Relaxed point defects in CdHg2Te3 (Imm2)

Each is one defect in a periodic cell, named by the atoms that it adds and removes. Nearby atoms may have rearranged, and its site needn't be the most stable one. Unless it was free, the lattice is the bulk crystal's, which may come from another functional.

Hg in place of one Te atom (Cd8Hg17Te23, charge +1, atomic moments summing to 0.5 μB), loosely relaxed in r2SCAN+rVV10:
48
Lattice="9.2307 0 -6.5205 -9.2307 0 -6.5205 0 13.834 0" pbc="T T T"
Hg 0.002 2.084 -11.31
Te -0.001 6.971 -11.332
Te 0 11.521 -11.322
Hg -2.435 2.248 -9.894
Hg 2.441 2.251 -9.889
Cd -2.355 6.879 -9.764
Cd 2.355 6.88 -9.764
Hg -2.358 11.482 -9.716
Hg 2.358 11.482 -9.716
Te -2.285 4.537 -8.22
Te 2.29 4.54 -8.219
Te -2.297 13.816 -8.152
Te 2.297 13.815 -8.15
Te -6.891 0.041 -8.119
Te 6.892 0.043 -8.122
Te -6.837 4.557 -8.102
Te 6.839 4.559 -8.1
Te -6.921 9.2 -8.145
Te -2.286 9.172 -8.134
Te 2.285 9.172 -8.134
Te 6.92 9.199 -8.146
Hg 0.001 4.671 -6.559
Hg -4.596 9.261 -6.53
Hg 4.595 9.262 -6.531
Cd -4.575 13.806 -6.495
Cd -0.001 13.804 -6.519
Cd 4.577 13.806 -6.497
Hg -4.49 4.651 -6.441
Hg 4.493 4.653 -6.437
Hg 0 9.239 -6.449
Te 0.001 2.328 -4.984
Te -4.473 2.296 -4.924
Te 4.477 2.296 -4.926
Te 0.002 6.897 -4.859
Te -4.604 6.962 -4.887
Te 4.603 6.964 -4.886
Te -4.607 11.522 -4.87
Te 4.609 11.522 -4.87
Te 0.003 11.549 -4.849
Hg -2.187 2.312 -3.267
Hg 2.189 2.309 -3.269
Cd -2.319 6.881 -3.243
Cd 2.32 6.881 -3.241
Hg -2.309 11.519 -3.218
Hg 2.312 11.52 -3.216
Hg 0.001 5.064 -0.287
Cd -0.001 13.554 -0.157
Hg 0 9.279 -0.009

Hg in place of one Te atom (Cd8Hg17Te23, charge -1, atomic moments summing to 0.6 μB), relaxed in r2SCAN+rVV10:
48
Lattice="9.2307 0 -6.5205 -9.2307 0 -6.5205 0 13.834 0" pbc="T T T"
Cd 0.008 13.832 -13.034
Hg 0.907 5.329 -11.897
Hg 0.904 8.498 -11.896
Te 0.011 2.46 -11.608
Te 0.009 11.368 -11.612
Cd 2.357 6.917 -9.991
Hg 2.207 2.241 -9.866
Hg -2.219 2.253 -9.938
Hg -2.217 11.578 -9.938
Hg 2.206 11.589 -9.871
Cd -2.754 6.916 -9.724
Te -2.266 4.585 -8.269
Te 2.311 4.642 -8.275
Te -2.266 9.245 -8.269
Te 2.311 9.191 -8.275
Te -6.901 13.83 -8.162
Te -2.306 13.831 -8.217
Te 2.326 13.831 -8.16
Te 6.915 13.832 -8.154
Hg -4.624 4.597 -6.675
Hg 4.69 4.614 -6.692
Hg -4.624 9.233 -6.674
Hg 4.69 9.213 -6.691
Hg 0.048 4.638 -6.561
Hg 0.048 9.193 -6.562
Cd -4.586 13.83 -6.509
Cd -0.009 13.832 -6.547
Cd 4.626 13.83 -6.472
Hg 7.655 6.909 -5.787
Te -4.486 6.915 -5
Te 4.277 6.913 -4.97
Te -4.61 2.335 -4.918
Te -0.028 2.319 -4.923
Te 4.58 2.363 -4.92
Te -0.087 6.916 -4.906
Te -4.609 11.492 -4.916
Te -0.029 11.511 -4.924
Te 4.58 11.464 -4.918
Hg 2.276 2.344 -3.234
Hg -2.337 2.395 -3.201
Cd -2.358 6.914 -3.177
Cd 2.124 6.915 -3.151
Hg -2.335 11.432 -3.197
Hg 2.275 11.481 -3.235
Te -2.089 4.639 -1.524
Te 2.148 4.619 -1.541
Te -2.089 9.186 -1.522
Te 2.149 9.21 -1.539

Hg in place of one Te atom (Cd8Hg17Te23, charge -3, atomic moments summing to 0.5 μB), relaxed in r2SCAN+rVV10:
48
Lattice="9.2307 0 -6.5205 -9.2307 0 -6.5205 0 13.834 0" pbc="T T T"
Cd -0.013 13.829 -12.889
Hg -0.018 5.474 -12.365
Hg 0.023 8.349 -12.357
Te -0.008 2.499 -11.677
Te -0.005 11.324 -11.679
Hg -2.157 2.251 -9.926
Hg 2.134 2.254 -9.919
Hg -2.152 11.578 -9.927
Hg 2.14 11.576 -9.924
Hg -0.016 6.904 -9.798
Cd -2.728 6.909 -9.694
Cd 2.698 6.923 -9.72
Te -2.459 4.503 -8.17
Te 2.431 4.519 -8.183
Te -2.453 9.32 -8.178
Te 2.434 9.318 -8.177
Te -2.295 13.83 -8.203
Te 2.276 13.831 -8.202
Cd 4.673 0 -6.671
Hg -0.01 4.664 -6.703
Hg -0.01 9.166 -6.701
Cd -4.693 13.831 -6.672
Hg -4.848 4.476 -6.629
Hg 4.819 4.478 -6.642
Hg 4.825 9.348 -6.637
Hg -4.84 9.355 -6.636
Cd -0.01 13.832 -6.529
Te -4.532 6.917 -5.097
Te 4.522 6.912 -5.093
Te -0.007 2.347 -4.993
Te -0.008 6.914 -4.98
Te -0.01 11.483 -4.991
Te -4.669 2.229 -4.93
Te 4.647 2.234 -4.933
Te -4.661 11.597 -4.93
Te 4.651 11.598 -4.936
Hg -2.33 2.395 -3.295
Hg 2.314 2.395 -3.288
Cd -2.344 6.918 -3.295
Cd 2.33 6.914 -3.298
Hg -2.327 11.429 -3.284
Hg 2.316 11.438 -3.296
Te -2.231 -0.001 -1.735
Te -2.089 4.635 -1.655
Te 2.065 4.635 -1.65
Te 2.072 9.197 -1.657
Te 2.211 13.831 -1.735
Te -2.078 9.191 -1.641

Cd in place of one Te atom (Cd9Hg16Te23, charge +2), loosely relaxed in r2SCAN+rVV10:
48
Lattice="9.2307 0 -6.5205 -9.2307 0 -6.5205 0 13.834 0" pbc="T T T"
Te 0 7.003 -11.371
Te 0 11.496 -11.34
Cd 0 3.212 -10.736
Cd -2.347 6.982 -9.817
Cd 2.347 6.983 -9.817
Hg -2.381 11.489 -9.805
Hg 2.381 11.489 -9.806
Hg -2.641 2.354 -9.507
Hg 2.641 2.355 -9.506
Te -6.858 0.013 -8.175
Te 6.857 0.014 -8.175
Te -6.906 9.215 -8.151
Te 6.906 9.214 -8.151
Te -2.281 13.8 -8.173
Te 2.28 13.8 -8.174
Te -6.89 4.582 -8.138
Te 6.89 4.583 -8.138
Te -2.315 4.729 -8.111
Te 2.315 4.729 -8.111
Te -2.285 9.234 -8.148
Te 2.285 9.234 -8.149
Hg 0 4.631 -6.463
Hg -4.593 9.227 -6.547
Hg 0 9.245 -6.49
Hg 4.592 9.227 -6.547
Cd -4.582 13.81 -6.51
Cd 0 13.816 -6.517
Cd 4.581 13.809 -6.511
Hg -4.635 4.668 -6.435
Hg 4.634 4.668 -6.435
Te -4.595 2.303 -4.923
Te 0 2.294 -4.934
Te 4.595 2.303 -4.923
Te 0 6.934 -4.878
Te -4.575 6.966 -4.869
Te 4.575 6.965 -4.869
Te -4.591 11.519 -4.92
Te 0 11.545 -4.88
Te 4.591 11.519 -4.919
Hg -2.258 2.311 -3.28
Hg 2.259 2.311 -3.28
Hg -2.314 11.499 -3.267
Hg 2.315 11.499 -3.268
Cd -2.278 6.912 -3.237
Cd 2.277 6.911 -3.237
Cd 0 13.31 -0.361
Hg 0 4.897 -0.159
Hg 0 9.275 -0.067

Cd in place of one Te atom (Cd9Hg16Te23, charge +4), relaxed in r2SCAN+rVV10:
48
Lattice="9.2307 0 -6.5205 -9.2307 0 -6.5205 0 13.834 0" pbc="T T T"
Te 0 6.971 -11.442
Te 0 11.551 -11.326
Cd -2.497 6.996 -9.859
Cd 2.497 6.996 -9.859
Hg -2.415 11.402 -9.877
Hg 2.416 11.402 -9.877
Hg -2.897 2.234 -9.353
Hg 2.897 2.234 -9.353
Cd 0 4.992 -9.433
Te -2.236 9.193 -8.189
Te 2.236 9.193 -8.19
Te -2.302 13.678 -8.193
Te 2.303 13.678 -8.193
Te -6.855 13.787 -8.194
Te 6.855 13.787 -8.194
Te -2.427 4.659 -8.092
Te 2.427 4.659 -8.092
Hg -4.595 9.301 -6.713
Hg 4.594 9.3 -6.714
Cd 0 13.739 -6.614
Hg 0 9.268 -6.49
Cd -4.591 13.677 -6.543
Cd 4.59 13.677 -6.543
Hg -4.98 4.61 -6.156
Hg 0 4.565 -6.244
Hg 4.978 4.609 -6.156
Te -4.562 2.177 -4.955
Te 0 2.159 -4.963
Te 4.561 2.177 -4.954
Te -4.533 7.03 -4.997
Te 4.533 7.03 -4.997
Te 0 6.951 -4.909
Te -4.553 11.433 -4.924
Te 4.553 11.433 -4.924
Te 0 11.532 -4.902
Hg -2.239 2.207 -3.308
Hg 2.238 2.207 -3.309
Cd -2.302 6.861 -3.31
Cd 2.302 6.861 -3.31
Hg -2.28 11.461 -3.281
Hg 2.28 11.462 -3.281
Te -2.391 4.534 -1.725
Te 2.391 4.534 -1.725
Te -2.304 9.147 -1.69
Te 2.304 9.147 -1.69
Hg 0 5.142 -0.512
Cd 0 13.338 -0.381
Hg 0 9.571 -0.209

Cd in place of one Te atom (Cd9Hg16Te23, charge -2), loosely relaxed in r2SCAN+rVV10:
48
Lattice="9.2307 0 -6.5205 -9.2307 0 -6.5205 0 13.834 0" pbc="T T T"
Hg 0 9.368 -13.015
Cd 0.001 13.732 -12.937
Hg -0.002 4.394 -12.694
Te 0 7.085 -11.356
Hg -1.627 1.6 -11.344
Hg 1.627 1.599 -11.341
Te 0 11.517 -11.239
Cd 0 3.738 -10.067
Cd -2.308 6.901 -9.685
Cd 2.308 6.9 -9.686
Hg -2.331 11.724 -9.517
Hg 2.331 11.724 -9.519
Te -2.289 0.36 -8.256
Te 2.289 0.359 -8.255
Te -2.255 4.456 -8.246
Te 2.255 4.456 -8.247
Te -6.906 9.257 -8.141
Te -2.365 9.256 -8.101
Te 2.365 9.255 -8.102
Te 6.905 9.257 -8.141
Te -6.917 13.83 -8.093
Te 6.918 13.83 -8.092
Te -6.985 4.594 -8.02
Te 6.984 4.593 -8.021
Cd 0 0.023 -6.642
Cd -4.484 0.132 -6.524
Cd 4.483 0.132 -6.524
Hg -4.585 4.428 -6.463
Hg 4.585 4.427 -6.462
Hg 0 4.712 -6.483
Hg 0.001 9.276 -6.518
Hg -4.643 9.237 -6.364
Hg 4.642 9.238 -6.364
Te 0 2.316 -4.912
Te -4.6 6.844 -4.865
Te 4.6 6.845 -4.865
Te -4.686 11.628 -4.883
Te 0 11.609 -4.903
Te 4.686 11.628 -4.882
Te 0 6.976 -4.818
Te -4.634 2.286 -4.698
Te 4.634 2.286 -4.698
Hg -2.356 11.58 -3.28
Hg 2.356 11.581 -3.28
Hg -2.24 2.323 -3.239
Hg 2.24 2.324 -3.238
Cd -2.317 6.883 -3.165
Cd 2.317 6.882 -3.164

Cd in place of one Te atom (Cd9Hg16Te23, charge -4), relaxed in r2SCAN+rVV10:
48
Lattice="9.2307 0 -6.5205 -9.2307 0 -6.5205 0 13.834 0" pbc="T T T"
Cd 0 0.99 -12.083
Hg 0.001 9.224 -12.14
Te -0.001 12.034 -11.581
Te 0.001 6.426 -11.48
Cd 0 3.703 -10.76
Hg -2.056 1.947 -10.298
Hg 2.056 1.948 -10.297
Hg -2.183 11.629 -9.819
Hg 2.183 11.629 -9.82
Cd -2.213 6.828 -9.729
Cd 2.214 6.827 -9.729
Te -2.364 4.465 -8.185
Te 2.363 4.465 -8.184
Te -2.291 9.241 -8.22
Te 2.291 9.24 -8.22
Te -2.337 0.024 -8.083
Te 2.337 0.024 -8.084
Te -7.112 0.014 -8.013
Te 7.112 0.014 -8.013
Hg -4.724 9.275 -6.668
Hg 4.723 9.275 -6.668
Cd -4.701 0.007 -6.58
Cd 4.701 0.007 -6.581
Hg 0 4.578 -6.628
Cd 0 0.018 -6.48
Hg -4.595 4.637 -6.484
Hg 4.594 4.637 -6.483
Hg 0 9.269 -6.507
Te -4.533 2.276 -4.907
Te 4.533 2.276 -4.907
Te 0 6.909 -4.927
Te -4.695 7.009 -4.905
Te 4.695 7.009 -4.904
Te -4.646 11.538 -4.909
Te 4.646 11.538 -4.908
Te 0 2.333 -4.842
Te 0 11.553 -4.839
Cd -2.36 7.038 -3.306
Cd 2.36 7.037 -3.306
Hg -2.342 2.275 -3.147
Hg 2.342 2.275 -3.147
Hg -2.376 11.599 -3.149
Hg 2.377 11.6 -3.149
Te -2.369 4.733 -1.702
Te 2.367 4.732 -1.702
Te -2.103 9.252 -1.585
Te 2.103 9.253 -1.585
Hg -0.001 3.27 -0.584

Cd in place of one Te atom (Cd9Hg16Te23, charge +1, atomic moments summing to 0.6 μB), loosely relaxed in r2SCAN+rVV10:
48
Lattice="9.2307 0 -6.5205 -9.2307 0 -6.5205 0 13.834 0" pbc="T T T"
Hg -0.001 9.251 -13.025
Cd 0.001 2.749 -11.352
Te 0 6.951 -11.307
Te 0 11.484 -11.269
Hg -2.317 2.335 -9.98
Hg 2.317 2.337 -9.978
Cd -2.346 6.922 -9.71
Cd 2.346 6.921 -9.709
Hg -2.387 11.567 -9.686
Hg 2.388 11.566 -9.686
Te -2.286 0.098 -8.194
Te 2.284 0.097 -8.195
Te -2.332 4.583 -8.165
Te 2.332 4.583 -8.163
Te -6.891 0.05 -8.093
Te 6.89 0.05 -8.094
Te -6.822 4.592 -8.091
Te 6.823 4.592 -8.09
Te -6.919 9.224 -8.124
Te -2.275 9.241 -8.118
Te 2.276 9.24 -8.118
Te 6.918 9.224 -8.125
Hg -0.001 4.682 -6.573
Cd -4.537 0.009 -6.509
Cd 4.536 0.008 -6.51
Hg -4.591 9.244 -6.515
Hg 4.591 9.245 -6.515
Cd -0.001 13.816 -6.544
Hg -4.516 4.62 -6.358
Hg 4.518 4.619 -6.357
Hg 0 9.262 -6.408
Te 0 2.336 -4.972
Te -4.478 2.271 -4.864
Te 4.477 2.27 -4.862
Te 0 6.904 -4.851
Te -4.609 11.552 -4.887
Te 4.609 11.552 -4.887
Te -4.612 6.963 -4.847
Te 4.612 6.963 -4.848
Te 0 11.594 -4.831
Hg -2.164 2.329 -3.233
Hg 2.164 2.329 -3.232
Cd -2.307 6.908 -3.224
Cd 2.307 6.908 -3.224
Hg -2.333 11.538 -3.223
Hg 2.332 11.538 -3.222
Hg 0.001 5.051 -0.299
Cd 0 13.384 -0.202

Cd in place of one Te atom (Cd9Hg16Te23, charge +3, atomic moments summing to 0.5 μB), relaxed in r2SCAN+rVV10:
48
Lattice="9.2307 0 -6.5205 -9.2307 0 -6.5205 0 13.834 0" pbc="T T T"
Te 0 6.876 -11.4
Te 0 11.509 -11.333
Cd 0 4.1 -10.032
Cd -2.388 6.992 -9.827
Cd 2.388 6.993 -9.827
Hg -2.402 11.459 -9.842
Hg 2.403 11.459 -9.843
Hg -2.767 2.301 -9.412
Hg 2.767 2.302 -9.411
Te -6.82 4.554 -8.216
Te 6.819 4.554 -8.216
Te -2.244 9.224 -8.168
Te 2.244 9.225 -8.168
Te -2.287 13.745 -8.172
Te 2.287 13.745 -8.172
Te -6.854 13.817 -8.188
Te 6.853 13.816 -8.188
Te -2.345 4.715 -8.097
Te 2.344 4.715 -8.097
Hg -4.597 9.257 -6.666
Hg 4.597 9.257 -6.666
Hg 0 9.256 -6.457
Cd -4.589 13.735 -6.52
Cd 4.589 13.735 -6.52
Cd 0 13.792 -6.544
Hg 0 4.633 -6.391
Hg -4.749 4.661 -6.295
Hg 4.748 4.661 -6.295
Te -0.001 2.259 -4.954
Te -4.601 2.242 -4.942
Te 4.601 2.241 -4.942
Te 0 6.943 -4.873
Te -4.576 7.028 -4.92
Te 4.575 7.028 -4.92
Te -4.569 11.46 -4.925
Te 0 11.549 -4.879
Te 4.57 11.46 -4.924
Hg -2.259 2.247 -3.319
Hg 2.258 2.246 -3.319
Cd -2.307 6.896 -3.274
Cd 2.306 6.896 -3.274
Hg -2.301 11.476 -3.268
Hg 2.302 11.476 -3.269
Te -2.291 9.177 -1.648
Te 2.291 9.178 -1.648
Hg -0.001 5.049 -0.483
Cd 0 13.285 -0.395
Hg 0 9.329 -0.044

Cd in place of one Te atom (Cd9Hg16Te23, charge -1, atomic moments summing to 0.6 μB), loosely relaxed in r2SCAN+rVV10:
48
Lattice="9.2307 0 -6.5205 -9.2307 0 -6.5205 0 13.834 0" pbc="T T T"
Cd 0 13.761 -12.917
Hg -0.004 4.477 -12.755
Te 0 7.095 -11.342
Te 0 11.505 -11.268
Hg -1.548 1.574 -11.098
Hg 1.549 1.564 -11.095
Cd 0.001 3.894 -10.07
Cd -2.322 6.888 -9.678
Cd 2.321 6.889 -9.679
Hg -2.344 11.676 -9.582
Hg 2.344 11.676 -9.583
Te -2.279 0.31 -8.271
Te 2.28 0.308 -8.268
Te -2.265 4.445 -8.228
Te 2.264 4.447 -8.228
Te -6.972 4.587 -8.052
Te 6.969 4.588 -8.055
Te -6.9 9.245 -8.129
Te 6.901 9.245 -8.129
Te -2.353 9.253 -8.114
Te 2.353 9.254 -8.115
Te -6.937 13.822 -8.088
Te 6.938 13.823 -8.086
Cd -4.511 0.107 -6.561
Cd -0.001 0.066 -6.624
Cd 4.511 0.106 -6.559
Hg -4.606 4.482 -6.46
Hg 4.606 4.483 -6.46
Hg -0.001 4.73 -6.488
Hg -0.001 9.293 -6.522
Hg -4.619 9.243 -6.391
Hg 4.619 9.242 -6.392
Te 0 2.342 -4.896
Te -4.597 6.864 -4.859
Te 4.596 6.864 -4.859
Te -4.644 11.624 -4.882
Te 0 11.628 -4.917
Te 4.645 11.622 -4.883
Te -4.747 2.272 -4.759
Te 4.747 2.272 -4.759
Te 0 6.999 -4.829
Hg -2.32 11.54 -3.276
Hg 2.321 11.539 -3.277
Hg -2.293 2.298 -3.229
Hg 2.292 2.298 -3.228
Cd -2.305 6.898 -3.185
Cd 2.304 6.897 -3.184
Hg 0.001 9.349 0

Cd in place of one Te atom (Cd9Hg16Te23, charge -3, atomic moments summing to 0.6 μB), relaxed in r2SCAN+rVV10:
48
Lattice="9.2307 0 -6.5205 -9.2307 0 -6.5205 0 13.834 0" pbc="T T T"
Cd 0 13.79 -12.971
Hg -0.001 3.961 -12.778
Hg 0.001 9.179 -12.842
Te 0 6.812 -11.359
Te 0 11.52 -11.304
Hg -1.571 1.603 -11.249
Hg 1.571 1.602 -11.247
Cd 0 3.708 -9.958
Cd -2.262 6.905 -9.639
Cd 2.262 6.906 -9.64
Hg -2.302 11.724 -9.57
Hg 2.303 11.725 -9.571
Te -2.301 0.328 -8.225
Te 2.301 0.328 -8.224
Te -2.303 4.481 -8.173
Te 2.303 4.482 -8.173
Te -6.919 0.039 -8.136
Te 6.919 0.039 -8.136
Te -6.958 4.663 -8.094
Te 6.956 4.663 -8.095
Te -2.349 9.278 -8.093
Te 2.348 9.279 -8.093
Cd 0 0.056 -6.622
Cd -4.522 0.126 -6.529
Cd 4.523 0.126 -6.529
Hg -4.613 4.498 -6.475
Hg 4.612 4.497 -6.474
Hg 0 4.678 -6.479
Hg 0 9.273 -6.481
Hg -4.685 9.253 -6.428
Hg 4.683 9.252 -6.428
Te 0 2.314 -4.87
Te -4.672 6.907 -4.853
Te 4.672 6.907 -4.853
Te -4.677 11.62 -4.882
Te 0 11.62 -4.898
Te 4.679 11.62 -4.882
Te -0.001 6.974 -4.818
Te -4.726 2.3 -4.735
Te 4.726 2.3 -4.734
Hg -2.335 2.409 -3.29
Hg 2.335 2.41 -3.289
Hg -2.348 11.59 -3.259
Hg 2.349 11.591 -3.26
Cd -2.365 6.93 -3.223
Cd 2.364 6.929 -3.223
Te -2.262 9.26 -1.612
Te 2.261 9.261 -1.613

One Cd vacancy (Cd15Hg32Te48, charge -2), relaxed in r2SCAN+rVV10:
95
Lattice="9.2307 0 -13.0409 9.2307 0 13.0409 9.2307 -13.834 0" pbc="T T T"
Te 13.849 -6.917 -11.409
Hg 16.344 -11.534 -9.885
Hg 11.346 -2.304 -9.882
Cd 11.544 -6.905 -9.777
Cd 16.152 -6.928 -9.774
Te 16.157 -9.266 -8.171
Te 11.537 -4.57 -8.169
Te 6.93 0.001 -8.166
Te 11.535 -0.001 -8.167
Cd 9.233 0 -6.556
Cd 13.874 -13.831 -6.531
Hg 13.852 -9.25 -6.519
Hg 18.46 -9.225 -6.527
Hg 9.234 -4.609 -6.525
Hg 13.84 -4.583 -6.516
Cd 13.822 -0.001 -6.534
Te 13.817 -11.548 -4.856
Te 18.463 -11.544 -4.884
Te 9.233 -6.919 -4.878
Te 13.848 -6.918 -4.885
Te 18.463 -6.915 -4.88
Te 9.232 -2.289 -4.883
Te 13.879 -2.282 -4.856
Hg 16.151 -11.526 -3.256
Hg 20.777 -11.527 -3.256
Hg 6.92 -2.306 -3.253
Hg 11.544 -2.307 -3.256
Cd 6.927 -6.942 -3.239
Cd 11.54 -6.945 -3.24
Cd 16.156 -6.891 -3.242
Hg 11.565 -11.725 -3.128
Hg 16.128 -2.107 -3.127
Te 16.13 -13.832 -1.599
Te 11.494 -9.256 -1.629
Te 16.131 -9.211 -1.615
Te 20.79 -9.214 -1.614
Te 6.905 -4.62 -1.613
Te 11.564 -4.622 -1.617
Te 16.196 -4.579 -1.632
Te 11.567 0 -1.599
Te 25.688 -13.832 -1.367
Te 2.01 -0.002 -1.369
Cd 13.726 -13.831 -0.099
Cd 13.97 0.001 -0.101
Cd 18.464 -13.832 0.004
Hg 13.783 -9.264 0.006
Hg 23.142 -9.263 0.001
Hg 18.459 -9.199 -0.008
Hg 4.554 -4.568 0.004
Hg 9.236 -4.628 -0.007
Hg 13.909 -4.567 0.007
Hg 9.228 -9.378 0.14
Hg 18.462 -4.448 0.131
Te 9.23 -11.85 1.402
Te 18.463 -1.981 1.404
Te 13.791 -11.566 1.641
Te 23.129 -11.567 1.636
Te 18.46 -11.519 1.641
Te 9.233 -6.953 1.639
Te 13.848 -6.916 1.633
Te 18.464 -6.873 1.637
Te 4.562 -2.265 1.638
Te 9.233 -2.31 1.642
Te 13.904 -2.264 1.64
Hg 11.341 -11.531 3.162
Hg 16.106 -11.533 3.235
Hg 20.813 -11.536 3.234
Hg 6.878 -2.298 3.235
Hg 11.588 -2.299 3.233
Hg 16.352 -2.305 3.161
Cd 11.544 -6.928 3.266
Cd 16.155 -6.905 3.263
Te 16.16 -13.832 4.912
Te 11.537 -9.263 4.873
Te 16.162 -9.22 4.895
Te 20.762 -9.222 4.893
Te 6.93 -4.611 4.895
Te 11.532 -4.612 4.896
Te 16.16 -4.571 4.872
Te 11.536 -0.001 4.913
Hg 13.841 -9.248 6.524
Hg 13.854 -4.585 6.521
Hg 18.462 -9.287 6.562
Hg 9.23 -4.544 6.563
Cd 9.233 -0.002 6.569
Te 13.877 -11.551 8.182
Te 18.463 -11.551 8.226
Te 13.849 -6.915 8.157
Te 9.233 -2.284 8.229
Te 13.823 -2.284 8.182
Cd 11.539 -6.891 9.801
Hg 16.129 -11.731 9.907
Hg 11.572 -2.105 9.907
Te 16.2 -9.259 11.407
Te 11.497 -4.576 11.408

One Hg vacancy (Cd16Hg31Te48, charge -2), relaxed in r2SCAN+rVV10:
95
Lattice="9.2307 0 -13.0409 9.2307 0 13.0409 9.2307 -13.834 0" pbc="T T T"
Te 13.891 -6.966 -11.419
Hg 16.342 -11.552 -9.922
Cd 11.574 -6.926 -9.821
Hg 11.535 -2.283 -9.791
Te 16.154 -13.785 -8.157
Te 20.774 -13.788 -8.158
Te 16.162 -9.237 -8.204
Te 11.537 -4.617 -8.167
Hg 13.886 -9.23 -6.555
Hg 18.457 -9.221 -6.583
Cd 13.846 -13.81 -6.525
Cd 18.465 -13.817 -6.539
Hg 9.23 -4.643 -6.51
Hg 13.848 -4.636 -6.519
Te 13.816 -11.514 -4.864
Te 18.463 -11.511 -4.894
Te 13.818 -6.945 -4.855
Te 18.462 -6.934 -4.887
Te 9.231 -2.291 -4.902
Te 13.845 -2.302 -4.899
Te 9.23 -6.927 -4.847
Hg 16.151 -11.511 -3.269
Hg 20.777 -11.51 -3.268
Cd 16.153 -6.923 -3.271
Cd 20.768 -6.928 -3.268
Hg 11.55 -11.298 -3.17
Cd 11.538 -7.051 -3.173
Hg 6.923 -2.349 -3.246
Hg 11.533 -2.349 -3.244
Hg 16.15 -2.254 -3.228
Te 11.512 -13.769 -1.633
Te 25.407 -13.76 -1.636
Te 16.115 -9.211 -1.614
Te 20.808 -9.216 -1.609
Te 6.978 -4.65 -1.622
Te 11.486 -4.649 -1.619
Te 16.131 -4.611 -1.635
Te 6.908 -0.002 -1.628
Te 11.557 0.001 -1.629
Te 7.292 -9.196 -1.419
Te 11.17 -9.197 -1.419
Hg 13.65 -9.217 -0.196
Hg 23.276 -9.219 -0.194
Cd 13.812 -13.792 -0.002
Cd 23.112 -13.792 -0.003
Hg 18.46 -9.225 -0.021
Hg 4.668 -4.66 -0.003
Hg 13.794 -4.663 -0.001
Hg 18.462 -4.581 -0.034
Cd 9.233 -0.01 -0.029
Cd 9.227 -13.704 0.068
Hg 9.231 -4.792 0.183
Te 9.231 -11.236 1.386
Te 9.234 -7.233 1.462
Te 13.788 -11.476 1.602
Te 18.461 -11.54 1.624
Te 23.134 -11.478 1.602
Te 13.805 -6.965 1.625
Te 18.464 -6.9 1.626
Te 4.613 -2.3 1.604
Te 9.228 -2.33 1.607
Te 13.844 -2.3 1.603
Te 18.456 -2.258 1.612
Hg 11.347 -11.552 3.123
Hg 16.094 -11.506 3.2
Hg 20.826 -11.505 3.201
Cd 7.055 -6.924 3.17
Cd 11.41 -6.925 3.171
Cd 16.122 -6.926 3.22
Hg 6.917 -2.318 3.25
Hg 11.536 -2.316 3.247
Hg 16.146 -2.28 3.254
Te 11.526 -9.236 4.837
Te 16.152 -13.821 4.879
Te 20.772 -13.821 4.878
Te 16.154 -9.216 4.888
Te 20.764 -9.214 4.889
Te 6.924 -4.653 4.871
Te 11.537 -4.651 4.868
Te 16.152 -4.617 4.874
Cd 13.849 -13.811 6.517
Cd 18.462 -13.816 6.515
Hg 13.801 -9.222 6.482
Hg 9.233 -4.612 6.507
Hg 13.842 -4.638 6.522
Hg 18.458 -9.249 6.561
Te 13.844 -2.301 8.139
Te 13.876 -11.508 8.171
Te 18.461 -11.547 8.189
Te 13.873 -6.944 8.189
Te 9.228 -2.304 8.151
Hg 11.538 -2.257 9.808
Hg 16.137 -11.289 9.863
Cd 16.154 -7.052 9.868
Te 11.561 -4.61 11.405
